Relaxed surfaces of Nb2VSe8Te (P21/m)

Miller indices refer to the conventional cell with roughly a = 10.1 Å, b = 3.5 Å, c = 15.8 Å, beta = 108.8°. A slab's termination, or an adsorbate's site, needn't be the most stable one. Unless it was free, the lattice is the bulk crystal's, which may come from another functional.

A (001) slab (16 Nb, 64 Se, 8 Te and 8 V atoms), relaxed in r2SCAN+D4 with the first 32 atoms held:
96
Lattice="10.2267 0 0 -0.0037 14.125 0 0 0 27.7277" pbc="T T F"
Se 1.881 2.629 11.953
Se 1.883 6.18 11.956
Se 1.88 9.692 11.953
Se 1.881 13.243 11.956
Se 8.557 2.641 12.424
Se 8.553 6.165 12.422
Se 8.555 9.703 12.424
Se 8.552 13.227 12.422
Se 5.876 0.871 12.567
Se 5.87 4.399 12.567
Se 5.874 7.933 12.567
Se 5.869 11.462 12.567
Nb 0.19 0.871 12.972
Nb 0.197 4.404 12.963
Nb 0.188 7.933 12.972
Nb 0.195 11.466 12.963
Nb 6.62 2.637 14.367
Nb 6.619 6.166 14.366
Nb 6.618 9.699 14.367
Nb 6.617 13.229 14.366
Se 4.682 0.87 14.85
Se 4.68 7.932 14.85
Te 1.315 2.638 14.871
Se 4.681 4.402 14.85
Te 1.314 6.167 14.871
Te 1.313 9.701 14.871
Se 4.679 11.464 14.85
Te 1.312 13.229 14.871
Se 8.475 0.87 15.136
Se 8.475 4.402 15.136
Se 8.473 7.933 15.136
Se 8.473 11.465 15.136
Se 6.728 2.643 7.398
Se 9.998 2.629 7.449
Se 6.777 6.17 7.365
Se 6.726 9.706 7.398
Se 9.997 9.692 7.449
Se 6.775 13.232 7.365
Se 9.998 6.177 7.49
Se 9.996 13.24 7.49
Se 2.64 0.87 7.608
Se 2.582 4.405 7.633
Se 2.639 7.932 7.608
Se 2.58 11.467 7.633
V 8.426 0.9 8.34
V 8.44 4.381 8.338
V 8.424 7.962 8.34
V 8.438 11.444 8.338
V 1.693 2.604 9.28
V 1.696 6.2 9.287
V 1.691 9.667 9.28
V 1.694 13.263 9.287
Se 3.607 0.873 9.676
Se 7.122 2.645 9.699
Se 3.57 4.402 9.685
Se 7.125 6.167 9.668
Se 3.606 7.936 9.676
Se 7.121 9.708 9.699
Se 3.568 11.464 9.685
Se 7.123 13.229 9.668
Se 0.019 0.872 10.15
Se 0.059 4.399 10.131
Se 0.017 7.934 10.15
Se 0.057 11.462 10.131
Se 6.646 2.637 17.155
Se 6.644 6.167 17.155
Se 6.644 9.699 17.155
Se 6.642 13.23 17.155
Te 3.531 0.87 17.4
Te 3.528 4.402 17.401
Se 0.201 6.168 17.448
Te 3.529 7.933 17.4
Te 3.527 11.464 17.401
Se 0.199 13.23 17.448
Se 0.201 2.637 17.45
Se 0.199 9.7 17.45
Nb 8.505 0.87 17.949
Nb 8.504 4.403 17.949
Nb 8.503 7.933 17.949
Nb 8.502 11.465 17.949
Nb 4.729 2.636 19.248
Nb 4.728 6.167 19.247
Nb 4.727 9.699 19.248
Nb 4.726 13.23 19.247
Se 9.227 2.637 19.747
Se 9.225 6.169 19.748
Se 9.226 9.699 19.747
Se 9.224 13.231 19.748
Se 6.589 0.871 19.897
Se 6.588 4.402 19.898
Se 6.587 7.933 19.897
Se 6.586 11.465 19.898
Se 3.452 0.871 20.62
Se 3.45 4.403 20.621
Se 3.45 7.934 20.62
Se 3.449 11.465 20.621

A (001) slab (16 Nb, 64 Se, 8 Te and 8 V atoms, net moment 0.8 μB), relaxed in r2SCAN+D4 with the first 48 atoms held:
96
Lattice="10.2267 0 0 -0.0037 14.125 0 0 0 29.6317" pbc="T T F"
Se 1.881 2.629 11.953
Se 1.883 6.18 11.956
Se 1.88 9.692 11.953
Se 1.881 13.243 11.956
Se 8.557 2.641 12.424
Se 8.553 6.165 12.422
Se 8.555 9.703 12.424
Se 8.552 13.227 12.422
Se 5.876 0.871 12.567
Se 5.87 4.399 12.567
Se 5.874 7.933 12.567
Se 5.869 11.462 12.567
Nb 0.19 0.871 12.972
Nb 0.197 4.404 12.963
Nb 0.188 7.933 12.972
Nb 0.195 11.466 12.963
Nb 6.62 2.637 14.367
Nb 6.619 6.166 14.366
Nb 6.618 9.699 14.367
Nb 6.617 13.229 14.366
Se 4.682 0.87 14.85
Se 4.68 7.932 14.85
Te 1.315 2.638 14.871
Se 4.681 4.402 14.85
Te 1.314 6.167 14.871
Te 1.313 9.701 14.871
Se 4.679 11.464 14.85
Te 1.312 13.229 14.871
Se 8.475 0.87 15.136
Se 8.475 4.402 15.136
Se 8.473 7.933 15.136
Se 8.473 11.465 15.136
Se 6.631 2.637 17.154
Se 6.629 6.167 17.155
Se 6.629 9.699 17.154
Se 6.627 13.23 17.155
Te 3.564 0.869 17.42
Se 0.197 2.637 17.441
Te 3.563 4.403 17.42
Se 0.196 6.168 17.44
Te 3.562 7.931 17.42
Se 0.195 9.7 17.441
Te 3.561 11.465 17.42
Se 0.195 13.23 17.44
Nb 8.485 0.87 17.924
Nb 8.485 4.403 17.925
Nb 8.484 7.933 17.924
Nb 8.483 11.466 17.925
Se 8.505 6.215 6.854
Se 10.065 2.6 7.346
Se 10.065 9.74 7.336
Se 6.708 2.579 7.435
Se 6.694 9.78 7.446
Se 6.785 13.242 7.391
Se 10.01 13.238 7.444
Se 2.677 0.882 7.618
Se 2.519 4.447 7.631
Se 2.517 7.906 7.593
Se 2.629 11.459 7.644
V 8.463 0.887 8.312
V 8.453 11.463 8.32
V 8.521 4.132 8.407
V 8.501 8.239 8.38
Se 6.994 6.172 8.676
V 1.697 2.617 9.275
V 1.69 9.671 9.278
V 1.708 13.258 9.282
V 1.787 6.194 9.377
Se 3.625 4.362 9.636
Se 3.656 7.971 9.59
Se 3.605 0.869 9.7
Se 7.147 2.621 9.747
Se 3.573 11.471 9.714
Se 7.185 13.239 9.688
Se 7.139 9.737 9.76
Se 0.048 0.874 10.135
Se 0.05 4.417 10.119
Se 10.215 7.934 10.112
Se 0.078 11.467 10.12
Nb 4.765 6.196 19.239
Nb 4.77 13.199 19.246
Nb 4.732 2.665 19.295
Nb 4.748 9.702 19.262
Se 9.213 2.64 19.727
Se 9.226 6.171 19.722
Se 9.245 9.703 19.718
Se 9.228 13.238 19.724
Se 6.594 0.833 19.913
Se 6.588 4.433 19.938
Se 6.614 7.952 19.926
Se 6.619 11.455 19.901
Se 3.214 4.617 20.385
Se 3.212 0.932 20.578
Se 3.495 8.052 20.656
Se 3.486 11.575 20.652
Se 4.59 2.228 21.927
